Relaxed structures from a DFT study of COOH adsorbed on Mo/N-terminated β-Mo2N(001)

They can include metastable forms and reference structures, such as a clean host or a free molecule. Learned potentials proposed many of the starting structures, and made any amorphous part.

A slab (CHMo72N36O2), relaxed in rev-vdW-DF2 with the first 72 atoms held:
112
Lattice="12.0037 0 0 -3.0009 9.0027 0 0 0 25" pbc="T T F"
Mo 1.511 1.5 6
Mo 7.512 1.5 6
Mo -1.49 4.501 6
Mo 4.511 4.501 6
Mo 1.51 7.502 6
Mo 7.512 7.502 6
N 0.01 0 6.094
N 6.012 0 6.094
N 3.011 3.001 6.094
N 9.013 3.001 6.094
N 0.01 6.002 6.094
N 6.012 6.002 6.094
Mo 4.511 1.5 6.188
Mo 10.513 1.5 6.188
Mo 1.511 4.501 6.188
Mo 7.512 4.501 6.188
Mo -1.49 7.502 6.188
Mo 4.511 7.502 6.188
Mo 3.011 0 7.997
Mo 9.013 0 7.997
Mo 0.01 3.001 7.997
Mo 6.012 3.001 7.997
Mo 3.011 6.002 7.997
Mo 9.013 6.002 7.997
N 1.511 1.5 8.091
N 7.512 1.5 8.091
N -1.49 4.501 8.091
N 4.511 4.501 8.091
N 1.51 7.502 8.091
N 7.512 7.502 8.091
Mo 0.01 0 8.185
Mo 6.012 0 8.185
Mo 3.011 3.001 8.185
Mo 9.013 3.001 8.185
Mo 0.01 6.002 8.185
Mo 6.012 6.002 8.185
Mo 4.511 1.5 9.993
Mo 10.513 1.5 9.993
Mo 1.511 4.501 9.993
Mo 7.512 4.501 9.993
Mo -1.49 7.502 9.993
Mo 4.511 7.502 9.993
N 3.011 0 10.088
N 9.013 0 10.088
N 0.01 3.001 10.088
N 6.012 3.001 10.088
N 3.011 6.002 10.088
N 9.013 6.002 10.088
Mo 1.511 1.5 10.182
Mo 7.512 1.5 10.182
Mo -1.49 4.501 10.182
Mo 4.511 4.501 10.182
Mo 1.51 7.502 10.182
Mo 7.512 7.502 10.182
Mo 0.01 0 11.99
Mo 6.012 0 11.99
Mo 3.011 3.001 11.99
Mo 9.013 3.001 11.99
Mo 0.01 6.002 11.99
Mo 6.012 6.002 11.99
N 4.511 1.5 12.084
N 10.513 1.5 12.084
N 1.511 4.501 12.084
N 7.512 4.501 12.084
N -1.49 7.502 12.084
N 4.511 7.502 12.084
Mo 3.011 0 12.178
Mo 9.013 0 12.178
Mo 0.01 3.001 12.178
Mo 6.012 3.001 12.178
Mo 3.011 6.002 12.178
Mo 9.013 6.002 12.178
N 9.017 2.989 14.037
N 6.005 6.004 14.035
Mo 7.531 1.5 14.145
N 3.008 3.004 14.064
Mo 10.501 4.488 14.145
N 0.007 6 14.058
Mo 7.503 7.499 14.131
N -2.988 8.999 14.058
N 3.007 8.999 14.061
Mo 1.519 1.492 14.164
Mo 4.514 4.523 14.162
Mo 7.503 4.491 14.235
Mo 1.511 7.506 14.167
Mo -1.426 7.562 14.233
Mo 4.505 1.5 14.266
Mo 10.493 1.505 14.276
Mo 1.507 4.501 14.262
Mo 4.532 7.502 14.276
Mo 5.963 2.95 15.944
Mo 0.036 0.033 16.05
Mo 9.002 -0.001 15.984
Mo 0.011 3.002 15.978
Mo 3.003 5.986 15.986
Mo 8.97 5.965 16.021
Mo 0.012 9.001 15.983
Mo 2.985 3.007 16.06
Mo 8.956 3.09 16.111
Mo 0.039 6.03 16.052
Mo 6.08 5.964 16.093
Mo 3.019 8.982 16.055
N 1.53 1.502 16.349
N 7.506 1.507 16.279
N -1.429 4.505 16.271
N 4.511 4.501 16.306
N 1.525 7.517 16.345
N 7.513 7.562 16.259
C 8.103 5.006 17.678
O 8.329 3.812 18.076
O 6.873 5.551 18.211
H 6.447 4.846 18.754

A slab (CHMo72N36O2), relaxed in rev-vdW-DF2 with the first 72 atoms held:
112
Lattice="12.0037 0 0 -3.0009 9.0027 0 0 0 25" pbc="T T F"
Mo 1.511 1.5 6
Mo 7.512 1.5 6
Mo -1.49 4.501 6
Mo 4.511 4.501 6
Mo 1.51 7.502 6
Mo 7.512 7.502 6
N 0.01 0 6.094
N 6.012 0 6.094
N 3.011 3.001 6.094
N 9.013 3.001 6.094
N 0.01 6.002 6.094
N 6.012 6.002 6.094
Mo 4.511 1.5 6.188
Mo 10.513 1.5 6.188
Mo 1.511 4.501 6.188
Mo 7.512 4.501 6.188
Mo -1.49 7.502 6.188
Mo 4.511 7.502 6.188
Mo 3.011 0 7.997
Mo 9.013 0 7.997
Mo 0.01 3.001 7.997
Mo 6.012 3.001 7.997
Mo 3.011 6.002 7.997
Mo 9.013 6.002 7.997
N 1.511 1.5 8.091
N 7.512 1.5 8.091
N -1.49 4.501 8.091
N 4.511 4.501 8.091
N 1.51 7.502 8.091
N 7.512 7.502 8.091
Mo 0.01 0 8.185
Mo 6.012 0 8.185
Mo 3.011 3.001 8.185
Mo 9.013 3.001 8.185
Mo 0.01 6.002 8.185
Mo 6.012 6.002 8.185
Mo 4.511 1.5 9.993
Mo 10.513 1.5 9.993
Mo 1.511 4.501 9.993
Mo 7.512 4.501 9.993
Mo -1.49 7.502 9.993
Mo 4.511 7.502 9.993
N 3.011 0 10.088
N 9.013 0 10.088
N 0.01 3.001 10.088
N 6.012 3.001 10.088
N 3.011 6.002 10.088
N 9.013 6.002 10.088
Mo 1.511 1.5 10.182
Mo 7.512 1.5 10.182
Mo -1.49 4.501 10.182
Mo 4.511 4.501 10.182
Mo 1.51 7.502 10.182
Mo 7.512 7.502 10.182
Mo 0.01 0 11.99
Mo 6.012 0 11.99
Mo 3.011 3.001 11.99
Mo 9.013 3.001 11.99
Mo 0.01 6.002 11.99
Mo 6.012 6.002 11.99
N 4.511 1.5 12.084
N 10.513 1.5 12.084
N 1.511 4.501 12.084
N 7.512 4.501 12.084
N -1.49 7.502 12.084
N 4.511 7.502 12.084
Mo 3.011 0 12.178
Mo 9.013 0 12.178
Mo 0.01 3.001 12.178
Mo 6.012 3.001 12.178
Mo 3.011 6.002 12.178
Mo 9.013 6.002 12.178
N -0.002 0.005 14.037
N 0.013 5.995 14.036
N 6.012 0.001 14.057
Mo 1.495 1.494 14.149
N 3.011 2.995 14.06
N 9.012 3.003 14.067
N 6.005 6 14.058
Mo 1.506 7.491 14.127
Mo 7.51 7.524 14.14
Mo 7.51 1.508 14.168
Mo 4.575 1.56 14.233
Mo -1.473 4.508 14.167
Mo 4.519 4.493 14.164
Mo -1.502 7.493 14.235
Mo 10.533 1.496 14.275
Mo 1.494 4.502 14.276
Mo 7.509 4.5 14.266
Mo 4.511 7.504 14.261
Mo 8.962 5.961 15.944
Mo 0.005 3.003 15.99
Mo 6.015 2.997 15.984
Mo 3.015 6.001 15.978
Mo -0.025 8.958 16.022
Mo 6.003 8.986 15.979
Mo 6.042 0.029 16.051
Mo 3.034 3.028 16.051
Mo 9.023 2.978 16.061
Mo 5.986 6.004 16.054
Mo -0.037 6.064 16.096
Mo -2.903 8.954 16.108
N 7.526 1.514 16.349
N 1.516 1.558 16.279
N -1.504 4.509 16.316
N 4.531 4.497 16.346
N 1.572 7.496 16.25
N 7.505 7.508 16.27
C -0.973 8.07 17.674
O -2.175 8.283 18.058
O -0.422 6.85 18.219
H -1.127 6.421 18.758

A slab (CHMo72N36O2), relaxed in rev-vdW-DF2 with the first 72 atoms held:
112
Lattice="12.0037 0 0 -3.0009 9.0027 0 0 0 25" pbc="T T F"
Mo 1.511 1.5 6
Mo 7.512 1.5 6
Mo -1.49 4.501 6
Mo 4.511 4.501 6
Mo 1.51 7.502 6
Mo 7.512 7.502 6
N 0.01 0 6.094
N 6.012 0 6.094
N 3.011 3.001 6.094
N 9.013 3.001 6.094
N 0.01 6.002 6.094
N 6.012 6.002 6.094
Mo 4.511 1.5 6.188
Mo 10.513 1.5 6.188
Mo 1.511 4.501 6.188
Mo 7.512 4.501 6.188
Mo -1.49 7.502 6.188
Mo 4.511 7.502 6.188
Mo 3.011 0 7.997
Mo 9.013 0 7.997
Mo 0.01 3.001 7.997
Mo 6.012 3.001 7.997
Mo 3.011 6.002 7.997
Mo 9.013 6.002 7.997
N 1.511 1.5 8.091
N 7.512 1.5 8.091
N -1.49 4.501 8.091
N 4.511 4.501 8.091
N 1.51 7.502 8.091
N 7.512 7.502 8.091
Mo 0.01 0 8.185
Mo 6.012 0 8.185
Mo 3.011 3.001 8.185
Mo 9.013 3.001 8.185
Mo 0.01 6.002 8.185
Mo 6.012 6.002 8.185
Mo 4.511 1.5 9.993
Mo 10.513 1.5 9.993
Mo 1.511 4.501 9.993
Mo 7.512 4.501 9.993
Mo -1.49 7.502 9.993
Mo 4.511 7.502 9.993
N 3.011 0 10.088
N 9.013 0 10.088
N 0.01 3.001 10.088
N 6.012 3.001 10.088
N 3.011 6.002 10.088
N 9.013 6.002 10.088
Mo 1.511 1.5 10.182
Mo 7.512 1.5 10.182
Mo -1.49 4.501 10.182
Mo 4.511 4.501 10.182
Mo 1.51 7.502 10.182
Mo 7.512 7.502 10.182
Mo 0.01 0 11.99
Mo 6.012 0 11.99
Mo 3.011 3.001 11.99
Mo 9.013 3.001 11.99
Mo 0.01 6.002 11.99
Mo 6.012 6.002 11.99
N 4.511 1.5 12.084
N 10.513 1.5 12.084
N 1.511 4.501 12.084
N 7.512 4.501 12.084
N -1.49 7.502 12.084
N 4.511 7.502 12.084
Mo 3.011 0 12.178
Mo 9.013 0 12.178
Mo 0.01 3.001 12.178
Mo 6.012 3.001 12.178
Mo 3.011 6.002 12.178
Mo 9.013 6.002 12.178
N 9.004 3.01 14.027
N 6.012 0.002 14.056
Mo 1.507 1.504 14.137
Mo 7.509 1.518 14.128
N 3.012 3.002 14.052
N 0.019 5.988 14.066
N 6.005 6.009 14.061
N -2.983 8.994 14.058
Mo 10.519 1.525 14.227
Mo 4.494 4.516 14.157
Mo 10.504 4.486 14.172
Mo 1.52 7.492 14.165
Mo 4.452 7.45 14.238
Mo 7.521 7.513 14.178
Mo 4.513 1.498 14.262
Mo 1.527 4.507 14.268
Mo 7.519 4.519 14.269
Mo -1.5 7.489 14.257
Mo -0.038 2.929 16.023
Mo 3.064 3.001 16.05
Mo 5.99 3.014 15.98
Mo 3.006 6.002 15.988
Mo 9.006 6.016 16
Mo 0.019 8.992 15.972
Mo 9.065 0.086 16.057
Mo 11.964 0.066 16.083
Mo 9.085 2.963 16.097
Mo 0.009 6.021 16.059
Mo 6.014 5.998 16.054
Mo 2.988 8.972 16.052
N 1.576 1.497 16.249
N 7.432 1.53 16.252
N -1.477 4.535 16.313
N 4.505 4.534 16.346
N 7.513 7.479 16.322
N 1.509 7.486 16.356
C 9.951 1.276 17.541
O 11.265 1.353 17.7
O 9.316 2.363 18.275
H 8.419 2.049 18.509

A slab (CHMo72N36O2), relaxed in rev-vdW-DF2 with the first 72 atoms held:
112
Lattice="12.0037 0 0 -3.0009 9.0027 0 0 0 25" pbc="T T F"
Mo 1.511 1.5 6
Mo 7.512 1.5 6
Mo -1.49 4.501 6
Mo 4.511 4.501 6
Mo 1.51 7.502 6
Mo 7.512 7.502 6
N 0.01 0 6.094
N 6.012 0 6.094
N 3.011 3.001 6.094
N 9.013 3.001 6.094
N 0.01 6.002 6.094
N 6.012 6.002 6.094
Mo 4.511 1.5 6.189
Mo 10.513 1.5 6.189
Mo 1.511 4.501 6.189
Mo 7.512 4.501 6.189
Mo -1.49 7.502 6.189
Mo 4.511 7.502 6.189
Mo 3.011 0 7.997
Mo 9.013 0 7.997
Mo 0.01 3.001 7.997
Mo 6.012 3.001 7.997
Mo 3.011 6.002 7.997
Mo 9.013 6.002 7.997
N 1.511 1.5 8.091
N 7.512 1.5 8.091
N -1.49 4.501 8.091
N 4.511 4.501 8.091
N 1.51 7.502 8.091
N 7.512 7.502 8.091
Mo 0.01 0 8.185
Mo 6.012 0 8.185
Mo 3.011 3.001 8.185
Mo 9.013 3.001 8.185
Mo 0.01 6.002 8.185
Mo 6.012 6.002 8.185
Mo 4.511 1.5 9.993
Mo 10.513 1.5 9.993
Mo 1.511 4.501 9.993
Mo 7.512 4.501 9.993
Mo -1.49 7.502 9.993
Mo 4.511 7.502 9.993
N 3.011 0 10.088
N 9.013 0 10.088
N 0.01 3.001 10.088
N 6.012 3.001 10.088
N 3.011 6.002 10.088
N 9.013 6.002 10.088
Mo 1.511 1.5 10.182
Mo 7.512 1.5 10.182
Mo -1.49 4.501 10.182
Mo 4.511 4.501 10.182
Mo 1.51 7.502 10.182
Mo 7.512 7.502 10.182
Mo 0.01 0 11.99
Mo 6.012 0 11.99
Mo 3.011 3.001 11.99
Mo 9.013 3.001 11.99
Mo 0.01 6.002 11.99
Mo 6.012 6.002 11.99
N 4.511 1.5 12.084
N 10.513 1.5 12.084
N 1.511 4.501 12.084
N 7.512 4.501 12.084
N -1.49 7.502 12.084
N 4.511 7.502 12.084
Mo 3.011 0 12.178
Mo 9.013 0 12.178
Mo 0.01 3.001 12.178
Mo 6.012 3.001 12.178
Mo 3.011 6.002 12.178
Mo 9.013 6.002 12.178
N 3.014 2.994 14.035
N 0.006 0 14.066
N 9.013 3.002 14.064
Mo 4.514 4.49 14.105
N 0.009 6.005 14.059
N 6.012 6.005 14.052
N 3.01 8.999 14.063
Mo 1.528 1.51 14.165
Mo 7.523 1.487 14.16
Mo -1.496 4.509 14.165
Mo 1.499 7.519 14.151
Mo 4.556 7.546 14.245
Mo 7.508 7.503 14.167
Mo 4.491 1.506 14.274
Mo 10.513 1.506 14.269
Mo 1.505 4.492 14.257
Mo 7.506 4.499 14.26
Mo -1.482 7.515 14.266
Mo 9.011 0.002 15.984
Mo -0.028 2.986 15.964
Mo 6.021 2.994 15.966
Mo 2.966 5.931 16.012
Mo 6.041 6.03 16.047
Mo 9.01 5.996 15.981
Mo -0.007 8.995 15.995
Mo 6.017 0.02 16.056
Mo 8.991 3.021 16.06
Mo 2.966 3.051 16.112
Mo 0.012 6.011 16.053
Mo -2.986 8.995 16.061
N 4.568 4.488 16.209
N 1.493 1.507 16.31
N 7.528 1.498 16.339
N -1.494 4.508 16.334
N 1.501 7.54 16.313
N 7.526 7.516 16.342
C 2.456 5.074 17.921
O 2.57 3.813 18.079
H 1.915 6.656 18.797
O 1.926 5.699 19.002

A slab (CHMo72N36O2), relaxed in rev-vdW-DF2 with the first 72 atoms held:
112
Lattice="12.0037 0 0 -3.0009 9.0027 0 0 0 25" pbc="T T F"
Mo 1.511 1.5 6
Mo 7.512 1.5 6
Mo -1.49 4.501 6
Mo 4.511 4.501 6
Mo 1.51 7.502 6
Mo 7.512 7.502 6
N 0.01 0 6.094
N 6.012 0 6.094
N 3.011 3.001 6.094
N 9.013 3.001 6.094
N 0.01 6.002 6.094
N 6.012 6.002 6.094
Mo 4.511 1.5 6.188
Mo 10.513 1.5 6.188
Mo 1.511 4.501 6.188
Mo 7.512 4.501 6.188
Mo -1.49 7.502 6.188
Mo 4.511 7.502 6.188
Mo 3.011 0 7.997
Mo 9.013 0 7.997
Mo 0.01 3.001 7.997
Mo 6.012 3.001 7.997
Mo 3.011 6.002 7.997
Mo 9.013 6.002 7.997
N 1.511 1.5 8.091
N 7.512 1.5 8.091
N -1.49 4.501 8.091
N 4.511 4.501 8.091
N 1.51 7.502 8.091
N 7.512 7.502 8.091
Mo 0.01 0 8.185
Mo 6.012 0 8.185
Mo 3.011 3.001 8.185
Mo 9.013 3.001 8.185
Mo 0.01 6.002 8.185
Mo 6.012 6.002 8.185
Mo 4.511 1.5 9.993
Mo 10.513 1.5 9.993
Mo 1.511 4.501 9.993
Mo 7.512 4.501 9.993
Mo -1.49 7.502 9.993
Mo 4.511 7.502 9.993
N 3.011 0 10.088
N 9.013 0 10.088
N 0.01 3.001 10.088
N 6.012 3.001 10.088
N 3.011 6.002 10.088
N 9.013 6.002 10.088
Mo 1.511 1.5 10.182
Mo 7.512 1.5 10.182
Mo -1.49 4.501 10.182
Mo 4.511 4.501 10.182
Mo 1.51 7.502 10.182
Mo 7.512 7.502 10.182
Mo 0.01 0 11.99
Mo 6.012 0 11.99
Mo 3.011 3.001 11.99
Mo 9.013 3.001 11.99
Mo 0.01 6.002 11.99
Mo 6.012 6.002 11.99
N 4.511 1.5 12.084
N 10.513 1.5 12.084
N 1.511 4.501 12.084
N 7.512 4.501 12.084
N -1.49 7.502 12.084
N 4.511 7.502 12.084
Mo 3.011 0 12.178
Mo 9.013 0 12.178
Mo 0.01 3.001 12.178
Mo 6.012 3.001 12.178
Mo 3.011 6.002 12.178
Mo 9.013 6.002 12.178
N 3.002 3.014 14.039
N 0.013 0.006 14.056
Mo 1.515 1.522 14.145
Mo 7.514 1.5 14.125
N 9.017 3.005 14.053
N 0.002 6.021 14.064
N 6.021 5.995 14.066
N 3.021 8.989 14.057
Mo 4.529 1.519 14.22
Mo -1.502 4.518 14.158
Mo 4.498 4.483 14.178
Mo 1.523 7.511 14.192
Mo 7.524 7.489 14.161
Mo 10.521 1.503 14.26
Mo 1.517 4.52 14.254
Mo 7.543 4.521 14.26
Mo -1.526 7.479 14.256
Mo 4.495 7.489 14.27
Mo 3.019 0.029 16.034
Mo 5.978 2.927 16.004
Mo 0.008 3.009 15.981
Mo 9.068 3.006 16.048
Mo 3.004 5.996 16.01
Mo 9.011 6.002 15.983
Mo 6.025 8.989 15.971
Mo 5.962 0.081 16.086
Mo 3.099 2.912 16.122
Mo 0.01 5.973 16.054
Mo 6.005 6.002 16.058
Mo 8.965 8.975 16.05
N 7.589 1.493 16.237
N 1.427 1.505 16.262
N 4.514 4.519 16.325
N 1.512 7.48 16.334
N -1.493 4.523 16.35
N 7.504 7.47 16.352
C 4.005 1.623 17.53
O 5.322 1.541 17.705
O 3.304 0.582 18.221
H 3.976 0.003 18.654
